Relaxed structures from a DFT study of an O vacancy in amorphous In-Ga-Zn oxide (In:Ga:Zn = 2:1:1)

They can include metastable forms and reference structures, such as a clean host or a free molecule. Learned potentials proposed many of the starting structures, and made any amorphous part.

A periodic cell (Ga18In36O98Zn18), relaxed in r2SCAN:
170
Lattice="13.1901 0 0 0 13.1901 0 0 0 13.1901" pbc="T T T"
In 7.077 2.072 0.224
O 6.464 4.086 0.166
O 4.277 6.588 0.229
O 11.021 1.853 0.32
O 1.236 10.201 0.298
O 11.438 11.054 0.464
Ga 9.344 4.871 0.561
Ga 0.543 8.498 0.604
In 5.723 11.618 0.635
O 2.787 4.468 0.718
O 11.15 4.981 0.72
In 10.245 9.43 0.695
Zn 4.707 4.467 0.883
Zn 7.314 7.368 0.945
O 4.678 2.332 1.028
O 4.213 10.202 1.087
Ga 1.926 2.966 1.201
O 0.093 3.211 1.163
O 8.714 3.207 1.248
Zn 12.569 1.31 1.258
O 1.733 7.283 1.384
O 12.059 8.456 1.429
In 4.082 8.205 1.531
In 0.177 11.617 1.55
O 8.296 5.838 1.869
O 8.732 8.569 1.897
Zn 9.954 1.845 1.982
O 4.416 12.86 1.976
O 7.19 11.368 2.123
O 7.032 1.142 2.152
Ga 5.176 1.278 2.431
O 5.991 7.914 2.472
O 9.744 0.017 2.648
In 12.007 4.493 2.59
In 7.442 4.045 2.732
O 13 0.258 2.788
O 5.476 4.668 2.846
Zn 7.134 9.553 2.781
O 1.856 11.305 2.823
O 2.406 2.433 2.875
Ga 7.967 12.864 2.881
O 11.166 2.727 3.172
Ga 12.078 9.005 3.235
O 12.322 10.799 3.253
Ga 3.446 12.024 3.312
O 3.188 8.261 3.4
In 1.699 6.709 3.472
In 9.162 6.997 3.455
O 0.537 4.948 3.696
O 10.842 5.83 3.764
Zn 1.222 1.216 3.853
In 3.714 3.617 3.996
In 5.334 6.521 3.96
In 11.348 12.651 3.962
O 5.068 1.986 4.079
O 0.099 7.934 4.074
O 3.391 5.642 4.248
O 10.503 8.523 4.18
O 4.632 10.838 4.16
O 8.253 3.05 4.32
Zn 1.094 11.49 4.606
O 2.613 13.149 4.613
O 7.401 9.808 4.687
O 7.521 13.014 4.678
Zn 10.173 2.806 4.826
O 7.423 6.625 4.779
Ga 3.691 9.345 4.786
Zn 9.32 9.735 5.15
In 6.734 1.99 5.32
In 11.862 6.955 5.314
O 10.254 11.357 5.319
O 10.605 0.934 5.451
O 0.6 2.065 5.468
O 4.772 7.924 5.514
In 6.175 11.469 5.516
In 0.329 4.085 5.63
O 2.248 10.177 5.578
O 12.87 12.315 5.624
O 3.11 3.017 5.951
O 11.464 3.689 6.041
O 5.922 3.929 6.071
In 6.888 8.418 6.22
O 5.204 0.066 6.277
Zn 12.354 1.131 6.345
In 9.116 12.937 6.296
In 3.25 0.892 6.415
Zn 7.345 5.293 6.445
O 0.239 6.009 6.441
O 10.341 6.455 6.664
O 12.072 8.702 6.821
In 11.866 10.831 6.754
O 7.743 1.341 7.029
O 8.811 9.068 6.977
O 5.495 9.982 6.965
Ga 4.389 3.743 7.088
O 8.73 4.136 7.108
Ga 10.479 4.716 7.188
O 7.587 11.773 7.222
O 6.474 6.808 7.497
In 4.219 7.233 7.45
Zn 0.475 7.598 7.566
In 2.152 10.518 7.574
Zn 10.274 7.972 7.789
O 2.321 8.254 7.764
O 10.404 11.938 7.946
O 2.487 12.735 7.89
In 6.277 0.092 8.045
O 3.894 5.25 8.006
O 4.515 2.159 8.067
O 12.679 1.17 8.225
O 0.18 10.943 8.284
In 8.22 2.682 8.57
In 8.72 10.484 8.582
Zn 0.606 12.931 8.696
O 9.948 1.611 8.941
O 11.194 4.467 8.879
In 5.303 10.078 9.051
Zn 7.068 7.303 9.328
O 4.594 8.153 9.288
O 10.552 9.302 9.302
O 3.083 10.439 9.439
Ga 10.13 13.044 9.42
In 11.82 2.541 9.498
O 9.004 7.001 9.528
O 0.317 7.981 9.57
O 5.422 12.107 9.59
O 6.674 1.408 9.68
O 7.237 9.346 9.669
Zn 12.499 9.835 9.74
Ga 4.957 2.218 9.858
O 8.027 4.187 9.889
Zn 4.251 5.337 9.911
O 8.582 12.154 9.874
In 2.511 8.367 10.033
In 3.265 12.454 10.091
In 9.835 5.153 10.387
O 1.218 12.871 10.545
Ga 9.986 8.118 10.639
O 3.773 1.183 10.747
O 5.066 3.795 10.703
O 5.899 6.422 10.676
O 3.112 6.497 10.926
O 11.058 0.15 10.989
Ga 12.981 6.838 10.998
O 11.18 6.778 11.082
In 7.097 12.895 11.113
O 13.155 2.369 11.152
O 10.624 3.275 11.267
In 6.847 4.759 11.455
O 0.398 5.251 11.732
Zn 7.441 9.435 11.688
In 12.191 11.566 11.732
Ga 0.847 0.929 11.827
Ga 4.852 7.496 11.838
O 3.57 8.966 11.838
Ga 10.185 1.53 11.944
O 8.405 1.207 12.056
O 0.838 7.843 12.129
O 9.335 9 12.081
O 8.717 5.542 12.201
O 6.879 11.147 12.21
O 3.533 12.022 12.243
In 12.307 3.779 12.537
O 6.372 8.209 12.727
O 5.931 0.39 12.761
In 3.908 0.892 12.828
In 2.142 6.068 12.764
Ga 2.994 10.404 12.88
O 2.017 1.601 13.124
O 13.165 13.01 13.078

A periodic cell (Ga18In36O98Zn18), relaxed in HSE06:
170
Lattice="13.1901 0 0 0 13.1901 0 0 0 13.1901" pbc="T T T"
O 6.439 4.048 0.096
In 7.077 2.066 0.221
O 4.24 6.636 0.238
O 10.997 1.818 0.334
O 1.257 10.18 0.342
O 11.428 11.046 0.492
O 2.802 4.447 0.647
Ga 9.329 4.854 0.561
Ga 0.534 8.487 0.622
In 5.739 11.622 0.648
O 11.137 4.958 0.718
In 10.251 9.417 0.693
Zn 4.712 4.42 0.88
Zn 7.316 7.367 0.95
O 4.677 2.304 1.033
O 4.242 10.189 1.05
O 0.093 3.207 1.145
Zn 12.568 1.305 1.249
Ga 1.927 2.969 1.178
O 8.683 3.209 1.262
O 1.688 7.243 1.394
O 12.049 8.464 1.443
In 4.096 8.221 1.554
In 0.19 11.619 1.556
O 8.3 5.828 1.879
O 8.744 8.559 1.897
Zn 9.943 1.841 1.988
O 4.445 12.846 2.005
O 7.051 1.117 2.132
O 7.202 11.358 2.123
Ga 5.206 1.265 2.429
O 5.989 7.912 2.482
In 11.992 4.504 2.582
O 9.751 0.009 2.676
O 12.998 0.259 2.79
In 7.461 4.048 2.766
O 5.505 4.667 2.836
Zn 7.157 9.548 2.788
O 1.87 11.352 2.826
O 2.397 2.467 2.863
Ga 7.977 12.851 2.885
O 11.139 2.759 3.165
Ga 12.078 9.006 3.246
O 12.356 10.796 3.266
Ga 3.454 12.053 3.346
In 9.167 6.998 3.45
O 3.161 8.279 3.389
In 1.689 6.706 3.463
O 0.506 4.968 3.692
O 10.844 5.853 3.76
Zn 1.233 1.237 3.863
In 3.72 3.605 3.989
In 5.345 6.512 3.951
In 11.362 12.645 3.966
O 5.106 2.006 4.061
O 0.094 7.929 4.08
O 3.404 5.636 4.186
O 10.498 8.527 4.177
O 4.624 10.848 4.185
O 8.241 3.038 4.339
Zn 1.081 11.47 4.596
O 2.634 13.185 4.632
O 7.407 9.8 4.692
O 7.523 12.998 4.677
Zn 10.176 2.793 4.833
O 7.421 6.623 4.767
Ga 3.681 9.347 4.78
Zn 9.327 9.738 5.168
In 6.729 1.99 5.346
In 11.857 6.963 5.315
O 10.27 11.357 5.325
O 0.568 2.111 5.448
O 10.615 0.921 5.454
O 4.759 7.919 5.499
In 6.184 11.464 5.516
In 0.274 4.107 5.612
O 2.254 10.188 5.589
O 12.872 12.311 5.627
O 3.135 2.993 5.926
O 11.435 3.71 6.047
O 5.923 3.913 6.1
In 6.887 8.42 6.213
O 5.241 0.069 6.299
Zn 12.369 1.133 6.348
In 9.123 12.929 6.277
In 3.295 0.885 6.438
O 0.223 6.013 6.438
Zn 7.329 5.292 6.464
O 10.367 6.465 6.683
O 12.071 8.731 6.818
In 11.868 10.852 6.769
O 7.766 1.332 7.029
O 8.8 9.07 6.985
O 5.522 9.979 6.956
Ga 4.37 3.745 7.086
O 8.721 4.151 7.138
Ga 10.467 4.728 7.208
O 7.611 11.763 7.204
In 4.212 7.241 7.429
O 6.47 6.824 7.485
Zn 0.475 7.604 7.566
In 2.139 10.534 7.576
Zn 10.288 8.001 7.778
O 2.321 8.264 7.755
O 2.498 12.736 7.884
O 3.882 5.267 7.978
O 10.398 11.937 7.954
In 6.33 0.057 8.054
O 4.465 2.165 8.062
O 12.684 1.19 8.231
O 0.181 10.955 8.285
In 8.233 2.674 8.571
In 8.716 10.481 8.584
Zn 0.626 12.956 8.7
O 11.179 4.454 8.895
O 9.952 1.613 8.968
In 5.304 10.075 9.03
Zn 7.048 7.317 9.33
O 4.595 8.156 9.251
O 10.535 9.299 9.313
O 3.097 10.444 9.413
Ga 10.113 13.042 9.424
In 11.82 2.542 9.508
O 8.977 6.986 9.563
O 0.336 7.987 9.581
O 5.429 12.092 9.577
O 6.668 1.399 9.655
O 7.23 9.362 9.672
Zn 12.499 9.847 9.749
Ga 4.955 2.21 9.834
O 8.544 12.173 9.841
O 8.048 4.151 9.911
Zn 4.221 5.352 9.898
In 2.53 8.367 10.006
In 3.28 12.447 10.091
In 9.829 5.146 10.402
O 1.255 12.897 10.533
O 5.075 3.807 10.624
Ga 9.975 8.107 10.641
O 5.876 6.432 10.684
O 3.811 1.164 10.752
O 3.089 6.509 10.921
O 11.02 0.128 11.004
Ga 12.983 6.843 11
O 11.183 6.776 11.058
In 7.095 12.898 11.122
O 13.138 2.351 11.164
O 10.636 3.274 11.286
In 6.833 4.762 11.419
O 0.395 5.255 11.731
Zn 7.444 9.448 11.699
Ga 0.851 0.918 11.829
O 3.57 8.98 11.801
In 12.147 11.56 11.762
Ga 10.178 1.53 11.948
Ga 4.845 7.51 11.854
O 8.394 1.213 12.05
O 9.345 8.995 12.088
O 8.704 5.521 12.205
O 0.815 7.838 12.15
O 6.898 11.164 12.228
O 3.516 12.02 12.24
In 12.316 3.785 12.532
O 6.38 8.203 12.724
O 5.929 0.382 12.767
In 3.91 0.879 12.823
In 2.135 6.079 12.763
Ga 2.997 10.397 12.871
O 2.024 1.586 13.12
O 13.169 12.992 13.075
